Relaxed structures from a DFT study of interstitial Ti in HfO2 (P21/c)

They can include metastable forms and reference structures, such as a clean host or a free molecule. Learned potentials proposed many of the starting structures, and made any amorphous part.

A periodic cell (Hf48O96Ti, charge +3, net moment 1 μB), relaxed in HSE06:
145
Lattice="-4.2489 10.3633 -5.2169 4.2489 10.3633 5.2169 11.0918 -5.1816 -5.2374" pbc="T T T"
Hf 7.723 5.397 -8.907
O 6.141 6.521 -7.944
O 6.6 3.864 -7.716
O 6.655 9.022 -7.73
O 3.261 6.058 -7.053
O 8.47 0.847 -7.019
O 8.466 6.038 -7.047
O 8.452 11.202 -7.017
Hf 5.103 10.159 -6.755
Hf 5.059 4.999 -6.737
Hf 7.316 2.401 -6.317
Hf 7.285 7.549 -6.313
Hf 2.191 7.606 -6.287
O 9.089 -1.767 -6.083
O 9.042 3.463 -6.054
O -1.178 8.579 -6.126
O 3.901 3.473 -6.047
O 9.019 8.59 -6.047
O 3.903 8.658 -6.035
O 10.853 6.418 -5.351
O 10.852 -3.954 -5.342
O 5.742 1.286 -5.335
O 10.862 1.257 -5.347
O 0.604 6.428 -5.329
O 5.706 6.447 -5.334
O 0.648 11.646 -5.326
O 5.73 11.631 -5.342
O 10.737 11.557 -5.273
O 6.215 3.953 -5.121
O 1.063 9.131 -5.134
O 6.213 9.11 -5.12
O 8.058 1.78 -4.426
O 2.912 6.929 -4.421
O 8.028 6.907 -4.414
O -2.188 12.063 -4.424
O 2.939 12.104 -4.412
O 7.995 12.131 -4.396
Hf 4.665 2.821 -4.16
Hf 9.793 2.818 -4.156
Hf 9.762 7.968 -4.157
Hf 9.773 -2.373 -4.146
Hf -0.455 7.966 -4.111
Hf 4.65 7.993 -4.139
Hf -0.494 13.141 -4.139
Hf 4.656 13.178 -4.145
Hf 9.693 13.174 -4.095
Hf 11.978 0.209 -3.716
Hf 6.94 0.276 -3.709
Hf 1.762 5.393 -3.701
Hf 6.871 5.4 -3.692
Hf 12.009 5.366 -3.732
Hf 11.986 10.531 -3.678
Hf 1.774 10.587 -3.685
Hf 6.859 10.577 -3.713
Hf 6.879 15.759 -3.716
O 8.627 -0.834 -3.454
O -1.645 9.479 -3.452
O 8.608 9.524 -3.461
O 3.484 4.321 -3.436
O 8.603 4.328 -3.421
O 3.485 9.506 -3.417
O 3.454 14.697 -3.407
O 8.566 14.733 -3.449
O 10.462 6.503 -2.75
O 10.422 1.342 -2.739
O 5.312 1.35 -2.722
O 0.186 6.516 -2.725
O 5.309 6.531 -2.712
O 0.189 11.69 -2.726
O 5.307 11.717 -2.719
O 10.424 11.714 -2.719
O 5.052 17.025 -2.696
O 5.84 -1.289 -2.565
O 10.91 9.016 -2.55
O 0.678 3.831 -2.508
O 10.925 3.844 -2.526
O 5.792 3.855 -2.507
O 0.673 9.017 -2.518
O 5.798 9.033 -2.501
O 0.672 14.193 -2.512
O 5.773 14.251 -2.512
O 2.534 0.846 -1.823
O 7.631 0.893 -1.819
O 2.497 6.04 -1.815
O 12.76 6 -1.817
O 7.625 6.072 -1.772
O 2.494 11.219 -1.795
O 7.619 11.236 -1.825
O 2.459 16.414 -1.765
Hf 9.347 4.968 -1.565
Hf 9.357 10.213 -1.601
Hf 4.309 -0.081 -1.529
Hf -0.874 4.976 -1.522
Hf 4.207 4.958 -1.545
Hf -0.891 10.149 -1.54
Hf 4.217 10.151 -1.524
Hf -0.947 15.28 -1.521
Hf 4.235 15.266 -1.488
Hf 11.649 7.55 -1.178
Hf 1.324 2.368 -1.087
Hf 6.476 2.407 -1.09
Hf 11.553 2.375 -1.109
Hf 1.339 7.557 -1.087
Hf 6.427 7.579 -1.112
Hf 1.313 12.722 -1.074
Hf 6.447 12.733 -1.098
Hf 1.065 17.87 -0.916
O 3.045 3.439 -0.819
O 13.312 3.417 -0.831
O 8.168 3.484 -0.806
O 3.075 8.617 -0.808
O 8.204 8.659 -0.833
O 3.037 13.813 -0.797
O 10.016 6.468 -0.151
O 4.912 6.413 -0.101
O 4.879 11.618 -0.107
O 10.615 9.2 -0.006
O 0.255 3.916 0.111
O 5.336 3.901 0.094
O 10.471 3.953 0.088
O 0.27 9.101 0.098
O 5.378 9.105 0.107
O 0.243 14.271 0.094
O 5.358 14.273 0.102
O 0.217 19.441 0.143
O 2.081 6.892 0.807
O 12.253 6.955 0.791
Hf 9.201 8.077 0.838
O 2.07 12.08 0.819
O 7.209 12.056 0.78
O 2.032 17.268 0.808
O 7.135 6.981 0.904
Hf 3.798 7.952 1.076
Hf 3.787 13.158 1.094
Hf 5.92 5.271 1.511
Hf 6.004 10.599 1.495
O 2.607 4.297 1.803
O 7.766 9.423 1.786
O 2.685 9.489 1.803
O 2.626 14.682 1.796
O 4.408 6.472 2.544
O 4.467 11.662 2.497
Ti 7.413 7.677 2.637
O 5.052 8.932 2.722
Hf 3.37 10.134 3.689

A periodic cell (Hf48O96Ti, charge +2), relaxed in HSE06:
145
Lattice="-4.2489 10.3633 -5.2169 4.2489 10.3633 5.2169 11.0918 -5.1816 -5.2374" pbc="T T T"
Hf 7.724 5.398 -8.912
O 6.151 6.521 -7.947
O 6.618 3.859 -7.722
O 6.652 9.025 -7.731
O 8.464 0.847 -7.016
O 8.469 6.041 -7.043
O 3.304 6.057 -7.039
O 8.457 11.209 -7.022
Hf 5.093 10.154 -6.756
Hf 5.067 4.991 -6.745
Hf 7.308 2.392 -6.316
Hf 2.184 7.588 -6.303
Hf 7.29 7.553 -6.314
O 9.069 -1.756 -6.07
O 9.038 3.458 -6.053
O -1.165 8.604 -6.099
O 3.908 3.468 -6.047
O 9.022 8.604 -6.046
O 3.903 8.65 -6.038
O 10.849 -3.943 -5.344
O 5.732 1.281 -5.333
O 10.857 1.256 -5.348
O 0.605 6.442 -5.332
O 5.717 6.445 -5.337
O 10.853 6.419 -5.349
O 0.641 11.647 -5.327
O 5.731 11.626 -5.344
O 10.746 11.551 -5.279
O 6.218 3.946 -5.121
O 1.081 9.134 -5.124
O 6.214 9.109 -5.122
O 8.049 1.761 -4.424
O 2.913 6.926 -4.422
O 8.033 6.908 -4.416
O -2.192 12.074 -4.419
O 2.937 12.099 -4.416
O 8.002 12.122 -4.4
Hf 4.66 2.822 -4.158
Hf 9.781 2.812 -4.155
Hf 9.763 7.974 -4.154
Hf 9.767 -2.374 -4.147
Hf -0.451 7.977 -4.112
Hf 4.647 7.99 -4.146
Hf -0.495 13.146 -4.138
Hf 4.661 13.17 -4.145
Hf 9.705 13.174 -4.104
Hf 11.978 0.211 -3.713
Hf 6.911 0.251 -3.715
Hf 1.759 5.398 -3.703
Hf 6.873 5.398 -3.698
Hf 12.004 5.374 -3.725
Hf 11.974 10.544 -3.682
Hf 1.772 10.586 -3.688
Hf 6.864 10.573 -3.71
Hf 6.862 15.768 -3.705
O 8.607 9.519 -3.453
O 8.614 -0.843 -3.448
O 3.484 4.329 -3.436
O 8.602 4.324 -3.427
O -1.638 9.493 -3.448
O 3.483 9.502 -3.419
O 3.459 14.685 -3.42
O 8.568 14.715 -3.437
O 10.419 1.34 -2.739
O 5.309 1.351 -2.722
O 0.186 6.52 -2.723
O 5.307 6.526 -2.722
O 10.453 6.506 -2.748
O 0.189 11.693 -2.724
O 5.304 11.703 -2.725
O 10.414 11.709 -2.714
O 5.172 16.934 -2.719
O 5.809 -1.304 -2.541
O 0.675 3.844 -2.507
O 10.92 3.844 -2.523
O 5.79 3.854 -2.508
O 0.672 9.021 -2.511
O 5.794 9.027 -2.509
O 10.906 9.019 -2.539
O 0.67 14.196 -2.51
O 5.778 14.222 -2.515
O 2.52 0.861 -1.812
O 7.619 0.879 -1.817
O 2.496 6.044 -1.813
O 12.752 6.013 -1.816
O 7.617 6.054 -1.785
O 2.495 11.218 -1.797
O 7.61 11.226 -1.813
O 2.474 16.393 -1.764
Hf 9.347 4.968 -1.557
Hf 9.346 10.185 -1.571
Hf 4.296 -0.088 -1.526
Hf -0.885 4.973 -1.522
Hf 4.207 4.961 -1.544
Hf -0.894 10.149 -1.534
Hf 4.22 10.149 -1.53
Hf -0.932 15.296 -1.517
Hf 4.236 15.292 -1.508
Hf 1.318 2.377 -1.087
Hf 6.474 2.401 -1.095
Hf 11.553 2.376 -1.106
Hf 1.333 7.557 -1.086
Hf 6.43 7.57 -1.12
Hf 11.615 7.555 -1.148
Hf 1.32 12.725 -1.074
Hf 6.445 12.738 -1.101
Hf 1.122 17.881 -0.928
O 3.042 3.448 -0.816
O 13.303 3.426 -0.831
O 8.171 3.472 -0.814
O 3.067 8.621 -0.81
O 8.191 8.632 -0.848
O 3.042 13.812 -0.806
O 4.899 6.413 -0.108
O 10.014 6.453 -0.15
O 4.873 11.623 -0.114
O 10.574 9.177 0.026
O 0.249 3.921 0.112
O 5.338 3.9 0.095
O 10.47 3.945 0.091
O 0.262 9.102 0.104
O 5.374 9.105 0.1
O 0.247 14.266 0.1
O 5.355 14.287 0.099
O 0.214 19.457 0.135
O 2.076 6.896 0.806
O 12.266 6.939 0.795
O 2.072 12.079 0.815
O 7.186 12.098 0.791
O 2.037 17.278 0.833
O 7.144 6.943 0.866
Hf 9.106 8.029 0.913
Hf 3.795 7.959 1.07
Hf 3.783 13.172 1.085
Hf 5.932 5.271 1.511
Hf 5.992 10.618 1.493
O 7.754 9.517 1.748
O 2.609 4.304 1.802
O 2.675 9.49 1.806
O 2.618 14.684 1.798
O 4.419 6.488 2.525
O 4.45 11.688 2.5
Ti 7.239 7.773 2.601
O 5.056 8.976 2.703
Hf 3.366 10.143 3.689

A periodic cell (Hf48O96Ti, charge +2), relaxed in HSE06:
145
Lattice="-4.2489 10.3633 -5.2169 4.2489 10.3633 5.2169 11.0918 -5.1816 -5.2374" pbc="T T T"
Hf 7.723 5.397 -8.912
O 6.151 6.52 -7.947
O 6.617 3.858 -7.721
O 6.652 9.024 -7.73
O 8.464 0.846 -7.016
O 8.468 6.04 -7.042
O 3.304 6.056 -7.038
O 8.457 11.208 -7.021
Hf 5.092 10.153 -6.756
Hf 5.066 4.99 -6.745
Hf 7.307 2.391 -6.316
Hf 2.183 7.587 -6.302
Hf 7.289 7.552 -6.314
O 9.069 -1.757 -6.07
O 9.037 3.457 -6.053
O -1.166 8.603 -6.098
O 3.907 3.467 -6.047
O 3.903 8.649 -6.038
O 9.021 8.603 -6.045
O 10.849 -3.944 -5.343
O 5.732 1.28 -5.332
O 10.857 1.255 -5.347
O 0.604 6.441 -5.331
O 5.716 6.444 -5.336
O 10.853 6.419 -5.348
O 0.64 11.646 -5.326
O 5.73 11.625 -5.344
O 10.746 11.551 -5.279
O 6.217 3.945 -5.12
O 1.08 9.133 -5.123
O 6.213 9.108 -5.122
O 8.048 1.761 -4.424
O 2.912 6.925 -4.422
O 8.032 6.907 -4.416
O -2.193 12.073 -4.418
O 2.937 12.098 -4.416
O 8.001 12.121 -4.399
Hf 4.659 2.821 -4.158
Hf 9.781 2.811 -4.155
Hf 9.763 7.973 -4.153
Hf 9.767 -2.375 -4.146
Hf -0.451 7.976 -4.112
Hf 4.646 7.989 -4.146
Hf -0.495 13.145 -4.137
Hf 4.66 13.169 -4.145
Hf 9.704 13.173 -4.104
Hf 11.977 0.21 -3.713
Hf 6.91 0.25 -3.715
Hf 1.758 5.397 -3.702
Hf 6.872 5.397 -3.698
Hf 12.004 5.373 -3.724
Hf 11.973 10.543 -3.681
Hf 1.772 10.585 -3.687
Hf 6.863 10.572 -3.71
Hf 6.861 15.767 -3.704
O 8.606 9.518 -3.453
O 8.613 -0.844 -3.447
O 3.483 4.328 -3.435
O 8.602 4.324 -3.427
O -1.638 9.492 -3.447
O 3.483 9.502 -3.418
O 3.459 14.685 -3.42
O 8.567 14.714 -3.437
O 10.418 1.34 -2.739
O 5.308 1.35 -2.722
O 0.185 6.519 -2.723
O 5.306 6.525 -2.721
O 10.452 6.505 -2.748
O 0.189 11.692 -2.724
O 5.303 11.702 -2.725
O 10.414 11.708 -2.713
O 5.171 16.934 -2.718
O 5.808 -1.305 -2.54
O 0.674 3.843 -2.507
O 10.919 3.843 -2.522
O 5.789 3.853 -2.507
O 0.672 9.02 -2.51
O 5.793 9.026 -2.509
O 10.905 9.018 -2.539
O 0.669 14.195 -2.51
O 5.778 14.222 -2.515
O 2.519 0.861 -1.812
O 7.618 0.878 -1.817
O 2.495 6.043 -1.813
O 12.751 6.012 -1.815
O 7.616 6.053 -1.784
O 2.495 11.217 -1.796
O 7.61 11.225 -1.813
O 2.474 16.392 -1.763
Hf 9.347 4.967 -1.557
Hf 9.346 10.184 -1.571
Hf 4.296 -0.089 -1.526
Hf -0.885 4.973 -1.522
Hf 4.206 4.96 -1.544
Hf -0.894 10.148 -1.534
Hf 4.22 10.148 -1.529
Hf -0.932 15.295 -1.517
Hf 4.236 15.291 -1.508
Hf 1.318 2.376 -1.087
Hf 6.473 2.4 -1.094
Hf 11.552 2.375 -1.106
Hf 1.332 7.556 -1.085
Hf 6.429 7.569 -1.12
Hf 11.615 7.554 -1.148
Hf 1.319 12.724 -1.074
Hf 6.445 12.737 -1.1
Hf 1.122 17.88 -0.928
O 3.041 3.447 -0.816
O 13.302 3.426 -0.83
O 8.171 3.472 -0.813
O 3.066 8.62 -0.81
O 8.19 8.631 -0.848
O 3.041 13.811 -0.806
O 4.898 6.412 -0.108
O 10.013 6.453 -0.15
O 4.873 11.622 -0.114
O 10.573 9.176 0.027
O 0.248 3.92 0.112
O 5.338 3.899 0.095
O 10.47 3.944 0.091
O 0.262 9.101 0.105
O 5.374 9.104 0.1
O 0.246 14.265 0.101
O 5.354 14.286 0.099
O 0.214 19.456 0.135
O 2.075 6.896 0.807
O 12.265 6.938 0.795
O 2.071 12.078 0.815
O 7.186 12.097 0.791
O 2.036 17.277 0.833
O 7.144 6.942 0.867
Hf 9.106 8.028 0.913
Hf 3.795 7.958 1.071
Hf 3.782 13.171 1.086
Hf 5.931 5.27 1.511
Hf 5.991 10.617 1.493
O 7.753 9.516 1.749
O 2.609 4.303 1.802
O 2.674 9.489 1.807
O 2.617 14.683 1.798
O 4.419 6.487 2.526
O 4.449 11.687 2.5
Ti 7.238 7.772 2.601
O 5.055 8.975 2.704
Hf 3.365 10.142 3.69

A periodic cell (Hf48O96Ti, charge +1, net moment 1 μB), relaxed in HSE06:
145
Lattice="-4.2489 10.3633 -5.2169 4.2489 10.3633 5.2169 11.0918 -5.1816 -5.2374" pbc="T T T"
Hf 7.746 5.4 -8.925
O 6.176 6.517 -7.954
O 6.668 3.856 -7.732
O 6.658 9.031 -7.75
O 8.481 0.883 -7.029
O 3.356 6.029 -7.019
O 8.49 6.055 -7.036
O 8.476 11.241 -7.046
Hf 5.085 4.966 -6.763
Hf 5.087 10.149 -6.768
Hf 7.312 2.39 -6.315
Hf 2.189 7.556 -6.316
Hf 7.311 7.565 -6.329
O 3.927 8.616 -6.07
O 9.021 -1.719 -6.036
O 3.911 3.437 -6.05
O 9.063 3.464 -6.032
O -1.203 8.641 -6.026
O 9.022 8.654 -6.045
O 5.744 6.433 -5.355
O 5.746 11.624 -5.356
O 10.847 -3.923 -5.347
O 5.745 1.26 -5.34
O 10.853 1.261 -5.347
O 0.62 6.437 -5.327
O 10.796 6.469 -5.308
O 0.62 11.61 -5.327
O 10.85 11.631 -5.349
O 6.23 9.118 -5.16
O 6.211 3.925 -5.123
O 1.11 9.108 -5.116
O 8.046 1.748 -4.413
O 2.936 6.904 -4.427
O 8.019 6.936 -4.41
O -2.18 12.089 -4.416
O 2.934 12.081 -4.416
O 8.059 12.103 -4.436
Hf 9.763 2.804 -4.154
Hf 4.677 7.955 -4.188
Hf 9.778 13.181 -4.152
Hf 9.768 -2.371 -4.146
Hf 4.645 2.795 -4.148
Hf -0.461 7.991 -4.136
Hf 9.75 8.005 -4.142
Hf -0.466 13.171 -4.14
Hf 4.653 13.169 -4.148
Hf 6.914 10.579 -3.754
Hf 6.872 0.219 -3.7
Hf 11.988 0.217 -3.721
Hf 1.767 5.4 -3.706
Hf 6.874 5.39 -3.713
Hf 1.764 10.571 -3.72
Hf 11.979 10.594 -3.702
Hf 6.87 15.762 -3.694
Hf 11.812 5.42 -3.549
O 3.514 9.495 -3.481
O 8.601 -0.844 -3.444
O 3.476 4.301 -3.433
O 8.615 4.341 -3.438
O -1.617 9.508 -3.408
O 8.629 9.545 -3.449
O 3.481 14.67 -3.417
O 8.602 14.687 -3.436
O 5.35 11.702 -2.76
O 5.289 1.329 -2.731
O 10.425 1.342 -2.746
O 0.194 6.52 -2.721
O 5.292 6.493 -2.74
O 10.315 6.587 -2.655
O 0.214 11.703 -2.703
O 10.419 11.719 -2.728
O 5.299 16.88 -2.713
O 5.891 8.961 -2.591
O 5.781 -1.332 -2.509
O 0.671 3.847 -2.505
O 5.787 3.829 -2.518
O 10.856 3.846 -2.486
O 0.701 9.037 -2.5
O 10.913 9.055 -2.506
O 0.664 14.22 -2.503
O 5.781 14.206 -2.5
O 2.482 0.859 -1.818
O 7.604 0.861 -1.81
O 2.501 6.027 -1.817
O 7.577 6.003 -1.797
O 12.692 6.053 -1.765
O 7.59 11.207 -1.808
O 2.556 11.255 -1.818
O 2.498 16.41 -1.806
Hf 4.394 10.128 -1.697
Hf 4.211 -0.215 -1.538
Hf -0.902 4.966 -1.519
Hf 4.227 4.954 -1.544
Hf 9.292 4.969 -1.492
Hf -0.877 10.17 -1.52
Hf 9.331 10.158 -1.533
Hf -0.907 15.346 -1.525
Hf 4.218 15.331 -1.525
Hf 1.326 2.375 -1.089
Hf 6.428 2.367 -1.094
Hf 11.553 2.379 -1.098
Hf 1.315 7.52 -1.11
Hf 6.456 7.543 -1.103
Hf 11.529 7.593 -1.058
Hf 6.442 12.745 -1.091
Hf 1.274 12.805 -1.075
Hf 1.331 17.922 -1.085
O 3.084 8.594 -0.879
O 3.052 3.447 -0.815
O 8.147 3.446 -0.81
O 13.272 3.467 -0.829
O 8.186 8.612 -0.836
O 3.026 13.827 -0.795
O 4.875 6.424 -0.115
O 9.976 6.43 -0.085
O 4.766 11.59 -0.111
Ti 2.558 10.365 -0.004
O 0.245 3.93 0.102
O 5.356 3.917 0.103
O 10.46 3.925 0.11
O 0.348 9.139 0.103
O 5.41 9.079 0.062
O 10.462 9.115 0.11
O 0.24 14.305 0.106
O 5.353 14.288 0.101
O 0.245 19.483 0.102
O 2.089 6.902 0.786
O 7.183 6.895 0.799
O 12.279 6.932 0.824
O 7.142 12.084 0.787
O 2.062 17.283 0.807
O 2.03 12.136 0.871
Hf 3.84 7.924 1.067
Hf 8.895 7.983 1.083
Hf 3.799 13.209 1.101
Hf 6.021 5.383 1.517
Hf 5.991 10.56 1.512
O 2.617 4.32 1.798
O 2.558 9.475 1.809
O 7.716 9.493 1.79
O 2.614 14.703 1.808
O 4.45 6.51 2.494
O 4.413 11.693 2.492
O 4.9 9.026 2.695
Hf 3.35 10.159 3.712

A periodic cell (Hf48O96Ti), relaxed in HSE06:
145
Lattice="-4.2489 10.3633 -5.2169 4.2489 10.3633 5.2169 11.0918 -5.1816 -5.2374" pbc="T T T"
Hf 7.765 5.392 -8.911
O 6.18 6.507 -7.956
O 6.67 3.853 -7.731
O 6.653 9.023 -7.748
O 8.48 11.243 -7.052
O 8.484 0.88 -7.031
O 3.356 6.027 -7.017
O 8.502 6.06 -7.031
Hf 5.087 4.962 -6.763
Hf 5.087 10.142 -6.768
Hf 7.331 2.394 -6.316
Hf 2.182 7.549 -6.312
Hf 7.32 7.558 -6.324
O 3.921 8.611 -6.072
O 9.017 -1.723 -6.029
O 3.912 3.438 -6.046
O 9.079 3.463 -6.029
O -1.208 8.642 -6.023
O 9 8.677 -6.029
O 10.845 -3.928 -5.351
O 5.736 6.428 -5.36
O 5.745 11.624 -5.362
O 10.847 11.634 -5.355
O 10.846 1.237 -5.343
O 5.754 1.262 -5.342
O 0.615 6.427 -5.326
O 0.627 11.607 -5.329
O 10.649 6.496 -5.241
O 6.218 9.122 -5.161
O 6.217 3.924 -5.125
O 1.108 9.103 -5.113
O 8.05 1.745 -4.413
O 2.933 6.897 -4.425
O 7.979 6.967 -4.384
O -2.175 12.077 -4.418
O 2.948 12.069 -4.449
O 8.057 12.103 -4.439
Hf 4.65 2.794 -4.151
Hf 9.769 2.807 -4.157
Hf 4.679 7.953 -4.186
Hf 9.779 13.18 -4.155
Hf 9.771 -2.383 -4.145
Hf -0.463 7.992 -4.13
Hf 9.739 8.019 -4.122
Hf -0.457 13.168 -4.131
Hf 4.651 13.167 -4.146
Hf 6.905 10.58 -3.751
Hf 6.875 0.215 -3.703
Hf 11.988 0.212 -3.718
Hf 1.765 5.393 -3.706
Hf 6.874 5.393 -3.711
Hf 1.781 10.576 -3.718
Hf 11.975 10.587 -3.709
Hf 6.864 15.757 -3.686
Hf 11.794 5.428 -3.579
O 3.518 9.486 -3.49
O 8.6 -0.854 -3.445
O 3.477 4.296 -3.435
O 8.613 4.345 -3.438
O -1.606 9.496 -3.39
O 8.618 9.566 -3.432
O 3.472 14.66 -3.411
O 8.598 14.68 -3.433
O 5.364 11.704 -2.766
O 5.292 1.324 -2.734
O 10.424 1.336 -2.746
O 0.19 6.516 -2.72
O 5.287 6.487 -2.739
O 0.204 11.68 -2.71
O 10.423 11.72 -2.732
O 5.296 16.878 -2.706
O 10.306 6.595 -2.627
O 5.889 8.957 -2.592
O 5.779 -1.336 -2.504
O 0.668 3.84 -2.504
O 5.786 3.826 -2.521
O 10.851 3.844 -2.484
O 0.734 9.033 -2.492
O 10.911 9.06 -2.493
O 0.647 14.2 -2.512
O 5.774 14.206 -2.493
O 2.654 11.314 -1.887
O 2.486 0.858 -1.82
O 7.607 0.858 -1.82
O 2.492 5.999 -1.815
O 7.573 5.996 -1.791
O 12.685 6.059 -1.775
O 7.593 11.211 -1.8
O 2.488 16.409 -1.805
Hf 4.377 10.128 -1.686
Hf 4.211 -0.219 -1.535
Hf 4.227 4.949 -1.541
Hf -0.904 4.955 -1.517
Hf 9.294 4.97 -1.491
Hf -0.814 10.19 -1.491
Hf 9.328 10.161 -1.526
Hf -0.894 15.33 -1.526
Hf 4.194 15.312 -1.515
Hf 1.327 2.368 -1.087
Hf 6.431 2.363 -1.101
Hf 11.554 2.373 -1.104
Hf 1.317 7.505 -1.108
Hf 6.449 7.539 -1.101
Hf 11.523 7.586 -1.054
Hf 6.439 12.74 -1.09
Hf 1.32 17.925 -1.091
Hf 1.26 12.704 -1.032
O 3.103 8.546 -0.912
O 3.053 3.44 -0.812
O 8.148 3.446 -0.813
O 13.27 3.47 -0.833
O 8.187 8.607 -0.833
O 3.016 13.823 -0.771
O 4.874 6.413 -0.115
O 9.973 6.425 -0.072
Ti 2.44 10.339 -0.099
O 4.794 11.595 -0.114
O 0.246 3.915 0.105
O 5.36 3.908 0.099
O 10.458 3.922 0.115
O 0.361 9.1 0.113
O 5.427 9.071 0.064
O 10.458 9.111 0.118
O 0.224 14.312 0.116
O 5.356 14.282 0.108
O 0.245 19.481 0.103
O 2.086 6.894 0.783
O 7.181 6.885 0.803
O 12.28 6.921 0.825
O 7.155 12.079 0.789
O 2.062 17.277 0.802
O 2.032 12.101 0.875
Hf 3.822 7.96 1.048
Hf 8.887 7.976 1.088
Hf 3.794 13.201 1.094
Hf 6.002 5.376 1.524
Hf 5.988 10.56 1.507
O 2.604 4.304 1.8
O 2.536 9.487 1.787
O 7.714 9.488 1.794
O 2.604 14.686 1.816
O 4.444 6.521 2.488
O 4.416 11.691 2.489
O 4.893 9.037 2.691
Hf 3.335 10.164 3.695

A periodic cell (Hf48O96Ti, charge -1, net moment 1 μB), relaxed in HSE06:
145
Lattice="-4.2489 10.3633 -5.2169 4.2489 10.3633 5.2169 11.0918 -5.1816 -5.2374" pbc="T T T"
Hf 7.769 5.445 -8.975
O 6.193 6.544 -7.959
O 6.916 3.931 -7.882
O 6.65 9.046 -7.718
O 8.427 0.883 -7.06
O 3.406 6.051 -7.06
O 8.517 6.107 -7.074
O 8.477 11.244 -7.016
Hf 5.191 4.902 -6.787
Hf 5.093 10.157 -6.745
Hf 7.178 2.448 -6.386
Hf 2.219 7.53 -6.324
Hf 7.309 7.558 -6.317
O -1.153 8.609 -6.081
O 9.002 -1.715 -6.028
O 8.994 3.499 -6.042
O 3.919 8.644 -6.033
O 9.022 8.655 -6.032
O 3.751 3.59 -5.937
O 10.845 -3.888 -5.363
O 5.587 1.303 -5.435
O 10.844 6.426 -5.359
O 0.626 11.627 -5.355
O 10.904 11.621 -5.404
O 10.825 1.26 -5.349
O 0.633 6.441 -5.342
O 5.774 6.446 -5.324
O 5.772 11.627 -5.316
O 6.235 3.935 -5.089
O 1.118 9.113 -5.12
O 6.221 9.12 -5.111
O 7.989 1.715 -4.469
O 2.937 6.888 -4.429
O 8.075 6.882 -4.433
O -2.161 12.148 -4.441
O 2.931 12.073 -4.427
O 8.127 12.082 -4.333
Hf 9.965 13.195 -4.288
Hf 9.714 2.795 -4.178
Hf -0.455 8 -4.152
Hf 4.657 7.973 -4.152
Hf 9.783 7.973 -4.16
Hf 9.768 -2.373 -4.143
Hf 4.616 2.828 -4.135
Hf -0.45 13.182 -4.142
Hf 4.648 13.163 -4.117
Hf 6.875 0.218 -3.72
Hf 11.972 0.224 -3.704
Hf 1.738 5.405 -3.691
Hf 6.874 5.404 -3.704
Hf 11.968 5.377 -3.719
Hf 1.758 10.57 -3.701
Hf 6.857 10.564 -3.671
Hf 11.974 10.599 -3.707
Hf 6.89 15.739 -3.666
O -1.555 9.568 -3.482
O 8.582 -0.873 -3.417
O 3.443 4.315 -3.388
O 8.584 4.293 -3.407
O 3.468 9.475 -3.424
O 8.581 9.461 -3.425
O 8.585 14.542 -3.369
O 3.446 14.662 -3.425
O 5.309 1.33 -2.755
O 10.339 11.642 -2.777
O 10.406 1.339 -2.73
O 0.172 6.525 -2.726
O 5.3 6.502 -2.729
O 10.406 6.479 -2.734
O 0.207 11.716 -2.737
O 5.236 11.667 -2.717
O 5.311 16.867 -2.729
O 5.795 -1.347 -2.511
O 5.765 3.839 -2.508
O 10.905 3.831 -2.493
O 0.637 3.862 -2.479
O 0.681 9.024 -2.494
O 5.778 8.995 -2.523
O 10.924 8.962 -2.537
O 0.669 14.216 -2.505
O 5.702 14.234 -2.484
Ti 8.552 12.715 -2.262
O 2.49 0.849 -1.802
O 7.616 0.872 -1.826
O 7.602 6.014 -1.799
O 2.485 6.061 -1.807
O 12.739 6.055 -1.843
O 2.485 11.211 -1.8
O 2.492 16.4 -1.825
O 7.496 11.028 -1.673
Hf 4.234 -0.212 -1.546
Hf 9.335 4.95 -1.525
Hf -0.945 4.987 -1.52
Hf 4.212 4.974 -1.535
Hf 9.336 10.045 -1.544
Hf -0.912 10.142 -1.541
Hf 4.215 10.131 -1.533
Hf -0.893 15.325 -1.531
Hf 4.195 15.329 -1.519
Hf 1.332 2.397 -1.097
Hf 6.443 2.374 -1.1
Hf 11.57 2.393 -1.072
Hf 6.436 7.541 -1.094
Hf 11.559 7.522 -1.101
Hf 1.307 7.559 -1.085
Hf 1.317 12.728 -1.096
Hf 1.367 17.932 -1.144
Hf 6.298 12.746 -1.014
O 8.168 3.444 -0.802
O 3.049 3.476 -0.817
O 13.293 3.491 -0.847
O 8.195 8.525 -0.821
O 3.035 8.625 -0.813
O 3.032 13.802 -0.811
O 4.865 6.432 -0.124
O 10.002 6.415 -0.108
O 4.768 11.559 -0.059
O 0.362 19.556 -0.02
O 0.227 3.943 0.125
O 5.36 3.926 0.094
O 10.484 3.905 0.127
O 0.222 9.093 0.119
O 5.369 9.082 0.078
O 10.477 9.111 0.098
O 0.237 14.292 0.1
O 5.276 14.302 0.15
O 12.326 6.85 0.777
O 2.052 6.906 0.808
O 7.169 6.902 0.817
O 2.024 12.095 0.814
O 7.128 12.119 0.846
O 2.071 17.293 0.778
Hf 3.784 7.983 1.062
Hf 8.903 7.965 1.084
Hf 3.743 13.165 1.107
Hf 5.997 5.388 1.506
Hf 6.006 10.566 1.505
O 2.611 4.328 1.803
O 2.617 9.504 1.78
O 7.744 9.506 1.764
O 2.59 14.69 1.803
O 4.438 6.52 2.471
O 4.443 11.707 2.504
O 4.93 9.024 2.655
Hf 3.385 10.178 3.65
